Relaxed structures: P21/m TiS3(101) on I4/mmm Bi2O2Se(101)

2 cells of TiS3(101) on 3 of Bi2O2Se(101), with [010] along [1-1-1]; the film is strained by +4.5% and −1.5% in the plane and −1.1% along its normal. The learned potential PET-MAD placed the film on the substrate, for up to three pairs of terminations. DFT then relaxed up to 6 Å on each side of the interface, with the rest of the substrate held and the rest of the film rigid, and the same atoms of each slab alone.

The interface (36 Bi, 36 O, 72 S, 18 Se and 24 Ti atoms), relaxed in r2SCAN+rVV10:
186
Lattice="1.9422 6.4131 0 -9.7112 6.4131 0 0 0 60.48" pbc="T T F"
Bi -0.015 1.358 7.067
Bi -5.842 7.771 7.067
Bi -1.958 7.771 7.067
O -1.944 2.594 7.244
O -7.77 9.007 7.244
O -3.886 9.007 7.244
Se -7.763 5.837 8.167
Se -3.879 5.837 8.167
Se 0.006 5.837 8.167
O -0.001 2.232 9.047
O -5.827 8.645 9.047
O -1.943 8.645 9.047
Bi -1.945 3.426 9.256
Bi -7.772 9.839 9.256
Bi -3.887 9.839 9.256
Bi -0.001 0.46 10.642
Bi -5.828 6.873 10.642
Bi -1.943 6.873 10.642
O -1.942 1.754 10.927
O -7.769 8.167 10.927
O -3.884 8.167 10.927
Se -3.884 4.706 11.847
Se 0 4.706 11.847
Se -5.827 11.119 11.847
O 0 1.205 12.773
O -5.827 7.618 12.773
O -1.942 7.618 12.773
Bi -1.942 2.407 13.155
Bi -7.769 8.82 13.155
Bi -3.885 8.82 13.155
Bi -5.827 5.828 14.242
Bi -1.942 5.828 14.242
Bi -7.769 12.241 14.242
O -7.769 7.03 14.624
O -3.885 7.03 14.624
O 0 7.03 14.624
Se -3.885 3.529 15.55
Se 0 3.529 15.55
Se -5.827 9.942 15.55
O 0 0.029 16.475
O -5.827 6.442 16.475
O -1.942 6.442 16.475
Bi -7.769 7.644 16.857
Bi -3.884 7.644 16.857
Bi 0 7.644 16.857
Bi -5.827 4.652 17.944
Bi -1.942 4.652 17.944
Bi -7.769 11.065 17.944
O -7.769 5.854 18.326
O -3.884 5.854 18.326
O 0 5.854 18.326
Se 0 2.353 19.252
Se -5.827 8.766 19.252
Se -1.942 8.766 19.252
O -5.827 5.265 20.177
O -1.942 5.265 20.177
O -7.769 11.678 20.177
Bi -7.769 6.467 20.559
Bi -3.885 6.467 20.559
Bi 0 6.467 20.559
Bi -1.942 3.475 21.646
Bi -7.769 9.888 21.646
Bi -3.885 9.888 21.646
O -3.884 4.677 22.028
O 0 4.677 22.028
O -5.827 11.09 22.028
Se -0.002 1.161 22.909
Se -5.827 7.579 22.918
Se -1.949 7.566 22.908
O -5.832 4.124 23.884
O -1.952 4.129 23.878
O -7.758 10.544 23.869
Bi -7.776 5.416 24.154
Bi -3.878 5.42 24.15
Bi 0.008 5.42 24.154
Bi -1.939 2.479 25.54
Bi -7.765 8.884 25.554
Bi -3.886 8.89 25.564
O 0.011 3.636 25.716
O -3.89 3.645 25.756
O -5.836 10.08 25.775
Se -9.684 6.44 26.607
Se -1.982 6.453 26.611
Se -5.849 6.46 26.723
O -1.918 3.291 27.543
O -7.786 9.69 27.575
O -3.902 9.711 27.569
Bi -3.887 4.545 27.738
Bi 0.026 4.51 27.735
Bi -5.816 10.961 27.755
S -3.008 2.357 30.198
S -2.004 5.596 30.234
S 1.125 6.322 30.356
S 0.031 3.16 30.511
S -6.735 8.694 30.957
S -7.542 5.431 31.432
Ti -8.875 7.565 31.547
Ti -7.899 10.816 31.571
S -3.251 5.898 31.827
S -2.266 9.076 31.829
Ti -2.001 3.781 31.939
Ti -0.982 6.985 31.953
S -7.26 8.839 32.946
S -1.083 1.775 33.035
S -0.132 4.957 33.047
S -8.552 5.743 33.183
S -4.93 6.402 34.275
S -3.962 9.612 34.273
S -2.722 4.003 34.488
S -1.739 7.208 34.478
Ti -1.807 1.982 35.518
Ti -0.835 5.189 35.518
S 0.428 3.037 35.625
S 1.399 6.244 35.625
S -6.122 6.759 35.888
S -5.151 9.965 35.888
Ti -4.856 4.624 35.998
Ti -3.885 7.83 35.998
S -3.952 2.614 37.033
S -2.98 5.821 37.033
S -0.746 3.443 37.239
S 0.226 6.649 37.239
S -7.808 7.234 38.318
S -6.837 10.441 38.318
S -5.576 4.848 38.521
S -4.605 8.055 38.521
Ti -3.702 6.049 39.558
Ti -2.731 9.255 39.558
S -2.439 3.898 39.665
S -1.468 7.104 39.665
S -8.989 7.619 39.928
S -8.018 10.826 39.928
Ti -7.723 5.484 40.038
Ti -6.752 8.691 40.038
S -5.847 6.681 41.073
S -4.876 9.888 41.073
S -3.612 4.303 41.279
S -2.641 7.51 41.279
S -0.963 1.681 42.358
S 0.008 4.888 42.358
S -8.443 5.709 42.561
S -7.472 8.915 42.561
Ti -6.569 6.909 43.598
Ti -5.598 10.116 43.598
S -5.305 4.758 43.705
S -4.334 7.965 43.705
S -2.144 2.067 43.968
S -1.173 5.273 43.968
Ti 0.093 3.138 44.078
Ti 1.064 6.345 44.078
S -8.714 7.542 45.113
S -7.742 10.748 45.113
S -6.479 5.164 45.319
S -5.508 8.37 45.319
S -3.83 2.542 46.398
S -2.859 5.748 46.398
S -0.627 3.363 46.601
S 0.344 6.569 46.601
Ti 0.276 1.357 47.638
Ti 1.247 4.563 47.638
S -8.172 5.619 47.745
S -7.201 8.825 47.745
S -4.04 6.134 48.008
S -3.069 9.34 48.008
Ti -2.774 3.999 48.118
Ti -1.803 7.205 48.118
S -1.86 1.976 49.139
S -0.889 5.183 49.139
S -8.382 9.206 49.362
S -7.411 12.413 49.362
S -5.808 6.668 50.424
S -4.837 9.875 50.424
S -3.465 4.211 50.585
S -2.494 7.417 50.585
Ti -2.621 2.203 51.704
Ti -1.65 5.41 51.704
S -0.392 3.272 51.827
S 0.579 6.479 51.827
Ti -5.422 4.809 52
Ti -4.451 8.016 52
S -6.693 6.947 52.255
S -5.722 10.154 52.255
S -3.747 6.049 53.16
S -2.776 9.255 53.16
S -1.596 3.648 53.43
S -0.625 6.855 53.43

The strained slab of P21/m TiS3(101) alone (72 S and 24 Ti atoms), relaxed in r2SCAN+rVV10:
96
Lattice="1.9422 6.4131 0 -9.7112 6.4131 0 0 0 38.4" pbc="T T F"
S -2.927 2.334 7.581
S -1.956 5.542 7.581
S 0.158 3.156 7.838
S 1.13 6.362 7.837
S -7.566 5.458 8.732
S -6.596 8.665 8.727
Ti -8.842 7.598 8.994
Ti -7.87 10.805 8.993
S -3.186 5.919 9.168
S -2.214 9.126 9.168
Ti -1.932 3.786 9.309
Ti -0.96 6.992 9.309
S -1.077 1.777 10.439
S -0.106 4.983 10.439
S -8.427 5.731 10.57
S -7.452 8.937 10.568
S -4.916 6.414 11.655
S -3.945 9.62 11.655
S -2.701 4.016 11.864
S -1.73 7.222 11.863
Ti -1.788 1.996 12.901
Ti -0.817 5.202 12.901
S 0.446 3.051 13.008
S 1.417 6.257 13.008
S -6.104 6.772 13.271
S -5.133 9.979 13.271
Ti -4.838 4.638 13.38
Ti -3.867 7.844 13.38
S -3.933 2.628 14.415
S -2.962 5.835 14.415
S -0.727 3.456 14.621
S 0.244 6.663 14.621
S -7.79 7.247 15.701
S -6.819 10.454 15.701
S -5.558 4.862 15.903
S -4.587 8.069 15.903
Ti -3.684 6.062 16.941
Ti -2.713 9.269 16.941
S -2.42 3.911 17.047
S -1.449 7.118 17.047
S -8.971 7.633 17.311
S -7.999 10.839 17.311
Ti -7.705 5.498 17.42
Ti -6.733 8.705 17.42
S -5.829 6.695 18.455
S -4.858 9.902 18.455
S -3.594 4.317 18.662
S -2.623 7.523 18.662
S -0.945 1.695 19.741
S 0.026 4.901 19.741
S -8.424 5.722 19.943
S -7.453 8.929 19.943
Ti -6.55 6.923 20.981
Ti -5.579 10.13 20.981
S -5.287 4.772 21.087
S -4.316 7.978 21.087
S -2.126 2.08 21.351
S -1.155 5.287 21.351
Ti 0.111 3.152 21.46
Ti 1.082 6.359 21.46
S -8.695 7.556 22.495
S -7.724 10.762 22.495
S -6.46 5.177 22.701
S -5.489 8.384 22.701
S -3.812 2.555 23.78
S -2.841 5.762 23.78
S -0.609 3.376 23.983
S 0.362 6.583 23.983
Ti 0.294 1.37 25.021
Ti 1.265 4.577 25.021
S -8.154 5.632 25.127
S -7.182 8.839 25.127
S -4.021 6.147 25.391
S -3.05 9.354 25.391
Ti -2.755 4.012 25.5
Ti -1.784 7.219 25.5
S -1.842 1.99 26.521
S -0.871 5.197 26.521
S -8.364 9.22 26.744
S -7.393 12.426 26.744
S -5.79 6.682 27.806
S -4.819 9.888 27.806
S -3.447 4.224 27.967
S -2.476 7.431 27.967
Ti -2.603 2.217 29.086
Ti -1.632 5.423 29.086
S -0.373 3.286 29.209
S 0.598 6.493 29.209
Ti -5.404 4.823 29.382
Ti -4.433 8.03 29.382
S -6.675 6.961 29.637
S -5.704 10.167 29.637
S -3.729 6.062 30.543
S -2.758 9.269 30.543
S -1.578 3.662 30.812
S -0.607 6.868 30.812

The interface (36 Bi, 36 O, 72 S, 18 Se and 24 Ti atoms), relaxed in r2SCAN+rVV10:
186
Lattice="1.9422 6.4131 0 -9.7112 6.4131 0 0 0 64" pbc="T T F"
Bi -0.015 1.358 7.008
Bi -5.842 7.771 7.008
Bi -1.958 7.771 7.008
O -1.944 2.594 7.184
O -7.77 9.007 7.184
O -3.886 9.007 7.184
Se -7.763 5.837 8.108
Se -3.879 5.837 8.108
Se 0.006 5.837 8.108
O -0.001 2.232 8.987
O -5.827 8.645 8.987
O -1.943 8.645 8.987
Bi -1.945 3.426 9.196
Bi -7.772 9.839 9.196
Bi -3.887 9.839 9.196
Bi -0.001 0.46 10.582
Bi -5.828 6.873 10.582
Bi -1.943 6.873 10.582
O -1.942 1.754 10.867
O -7.769 8.167 10.867
O -3.884 8.167 10.867
Se -3.884 4.706 11.788
Se 0 4.706 11.788
Se -5.827 11.119 11.788
O 0 1.205 12.713
O -5.827 7.618 12.713
O -1.942 7.618 12.713
Bi -1.942 2.407 13.095
Bi -7.769 8.82 13.095
Bi -3.885 8.82 13.095
Bi -5.827 5.828 14.183
Bi -1.942 5.828 14.183
Bi -7.769 12.241 14.183
O -7.769 7.03 14.565
O -3.885 7.03 14.565
O 0 7.03 14.565
Se -3.885 3.529 15.49
Se 0 3.529 15.49
Se -5.827 9.942 15.49
O 0 0.029 16.416
O -5.827 6.442 16.416
O -1.942 6.442 16.416
Bi -7.769 7.644 16.797
Bi -3.884 7.644 16.797
Bi 0 7.644 16.797
Bi -5.827 4.652 17.885
Bi -1.942 4.652 17.885
Bi -7.769 11.065 17.885
O -7.769 5.854 18.267
O -3.884 5.854 18.267
O 0 5.854 18.267
Se 0 2.353 19.192
Se -5.827 8.766 19.192
Se -1.942 8.766 19.192
O -5.827 5.265 20.118
O -1.942 5.265 20.118
O -7.769 11.678 20.118
Bi -7.769 6.467 20.5
Bi -3.885 6.467 20.5
Bi 0 6.467 20.5
Bi -1.942 3.475 21.587
Bi -7.769 9.888 21.587
Bi -3.885 9.888 21.587
O -3.884 4.677 21.969
O 0 4.677 21.969
O -5.827 11.09 21.969
Se -1.947 7.566 22.848
Se 0 1.161 22.859
Se -5.83 7.569 22.856
O -5.838 4.125 23.82
O -1.939 4.134 23.812
O -7.763 10.538 23.82
Bi -7.768 5.418 24.092
Bi -3.873 5.425 24.083
Bi -0.005 5.426 24.092
Bi -1.942 2.478 25.493
Bi -7.77 8.891 25.488
Bi -3.886 8.887 25.48
O -3.886 3.642 25.666
O 0.002 3.659 25.692
O -5.834 10.063 25.71
Se -1.925 6.438 26.53
Se -0.005 0.018 26.634
Se -5.869 6.447 26.604
O -1.938 3.298 27.49
O -7.786 9.693 27.501
O -3.879 9.696 27.487
Bi -3.907 4.552 27.649
Bi 0.021 4.525 27.68
Bi -5.82 10.929 27.697
S -3.27 2.665 30.116
S -2.17 5.853 30.134
S -3.721 6.267 31.419
S -2.763 9.481 31.529
Ti -2.503 4.177 31.956
Ti -1.521 7.395 31.973
S -1.565 2.135 32.786
S -0.612 5.345 32.82
S -5.429 6.817 34
S -4.478 10.029 34.004
S -3.288 4.421 34.296
S -2.32 7.62 34.3
Ti -2.345 2.379 35.292
S -0.125 3.453 35.315
Ti -1.37 5.584 35.3
S 0.848 6.666 35.315
S -6.652 7.192 35.589
S -5.679 10.399 35.609
Ti -5.39 5.055 35.736
Ti -4.42 8.262 35.736
S -4.489 3.034 36.79
S -3.519 6.24 36.794
S -1.236 3.793 36.994
S -0.263 7.005 36.994
S -8.364 7.655 38.049
S -7.392 10.862 38.049
S -6.132 5.27 38.251
S -5.16 8.476 38.251
Ti -4.258 6.47 39.289
Ti -3.286 9.677 39.289
S -2.994 4.319 39.396
S -2.023 7.526 39.396
S 0.167 1.627 39.659
S 1.138 4.834 39.659
Ti -8.278 5.906 39.769
Ti -7.307 9.112 39.769
S -6.402 7.103 40.803
S -5.431 10.309 40.803
S -4.168 4.725 41.01
S -3.196 7.931 41.01
S -1.519 2.103 42.089
S -0.548 5.309 42.089
S -8.998 6.13 42.291
S -8.027 9.337 42.291
Ti -7.124 7.331 43.329
Ti -6.153 10.537 43.329
S -5.861 5.18 43.436
S -4.89 8.386 43.436
S -2.7 2.488 43.699
S -1.729 5.694 43.699
Ti -0.462 3.56 43.808
Ti 0.509 6.766 43.808
S 0.442 1.55 44.843
S 1.413 4.757 44.843
S -7.034 5.585 45.05
S -6.063 8.792 45.05
S -4.386 2.963 46.129
S -3.414 6.17 46.129
S -1.183 3.784 46.331
S -0.211 6.991 46.331
Ti -0.28 1.778 47.369
Ti 0.692 4.985 47.369
S -8.727 6.04 47.475
S -7.756 9.247 47.475
S -4.595 6.555 47.739
S -3.624 9.762 47.739
Ti -3.329 4.42 47.848
Ti -2.358 7.627 47.848
S -2.424 2.411 48.883
S -1.453 5.617 48.883
S 0.782 3.239 49.09
S 1.753 6.446 49.09
S -6.281 7.03 50.169
S -5.31 10.237 50.169
S -4.027 4.625 50.352
S -3.056 7.831 50.352
Ti -3.132 2.603 51.403
Ti -2.161 5.809 51.403
S -0.904 3.666 51.518
S 0.067 6.873 51.518
S -7.416 7.392 51.824
S -6.445 10.598 51.824
Ti -6.166 5.259 51.873
Ti -5.195 8.466 51.873
S -4.255 6.433 52.851
S -3.284 9.64 52.851
S -2.081 4.044 53.133
S -1.109 7.251 53.133
S -6.895 5.481 54.359
S -5.924 8.688 54.359
Ti -4.998 6.659 55.208
Ti -4.027 9.866 55.208
S -3.787 4.536 55.643
S -2.816 7.742 55.643
S -5.224 4.981 57.038
S -4.253 8.188 57.038

The strained slab of P21/m TiS3(101) alone (72 S and 24 Ti atoms), relaxed in r2SCAN+rVV10:
96
Lattice="1.9422 6.4131 0 -9.7112 6.4131 0 0 0 40.32" pbc="T T F"
S -3.219 2.656 6.682
S -2.248 5.862 6.682
S -4.676 3.104 8.05
S -3.705 6.31 8.05
Ti -2.49 4.187 8.518
Ti -1.518 7.393 8.518
S -1.567 2.16 9.376
S -0.596 5.366 9.376
S -5.416 6.819 10.589
S -4.445 10.025 10.589
S -3.269 4.424 10.872
S -2.298 7.631 10.872
Ti -2.318 2.386 11.869
S -0.096 3.462 11.887
Ti -1.347 5.593 11.869
S 0.875 6.669 11.887
S -6.621 7.196 12.189
S -5.65 10.402 12.189
Ti -5.359 5.056 12.317
Ti -4.388 8.262 12.317
S -4.458 3.034 13.374
S -3.486 6.241 13.374
S -1.206 3.801 13.567
S -0.235 7.008 13.567
S -8.324 7.655 14.631
S -7.353 10.861 14.631
S -6.092 5.269 14.833
S -5.121 8.476 14.833
Ti -4.218 6.47 15.871
Ti -3.247 9.676 15.871
S -2.955 4.318 15.977
S -1.984 7.525 15.977
S 0.206 1.627 16.241
S 1.177 4.833 16.241
Ti -8.239 5.905 16.35
Ti -7.268 9.112 16.35
S -6.363 7.102 17.385
S -5.392 10.309 17.385
S -4.128 4.724 17.591
S -3.157 7.931 17.591
S -1.48 2.102 18.671
S -0.509 5.309 18.671
S -8.959 6.13 18.873
S -7.988 9.336 18.873
Ti -7.085 7.33 19.911
Ti -6.114 10.537 19.911
S -5.821 5.179 20.017
S -4.85 8.386 20.017
S -2.66 2.487 20.281
S -1.689 5.694 20.281
Ti -0.423 3.559 20.39
Ti 0.548 6.766 20.39
S -9.23 7.963 21.425
S -8.259 11.169 21.425
S -6.995 5.584 21.631
S -6.024 8.791 21.631
S -4.346 2.963 22.711
S -3.375 6.169 22.711
S -1.143 3.783 22.913
S -0.172 6.99 22.913
Ti -0.24 1.778 23.951
Ti 0.731 4.984 23.951
S -8.688 6.039 24.057
S -7.717 9.246 24.057
S -4.556 6.554 24.321
S -3.585 9.761 24.321
Ti -3.29 4.42 24.43
Ti -2.319 7.626 24.43
S -2.385 2.41 25.465
S -1.414 5.617 25.465
S 0.821 3.238 25.671
S 1.792 6.445 25.671
S -6.242 7.03 26.75
S -5.271 10.236 26.75
S -3.988 4.624 26.934
S -3.017 7.831 26.934
Ti -3.093 2.602 27.985
Ti -2.121 5.809 27.985
S -0.864 3.665 28.1
S 0.107 6.872 28.1
S -7.377 7.391 28.406
S -6.406 10.598 28.406
Ti -6.127 5.258 28.454
Ti -5.156 8.465 28.454
S -4.216 6.433 29.433
S -3.245 9.639 29.433
S -2.041 4.043 29.715
S -1.07 7.25 29.715
S -6.856 5.481 30.941
S -5.885 8.687 30.941
Ti -4.958 6.658 31.79
Ti -3.987 9.865 31.79
S -3.748 4.535 32.225
S -2.777 7.741 32.225
S -5.185 4.981 33.62
S -4.214 8.187 33.62
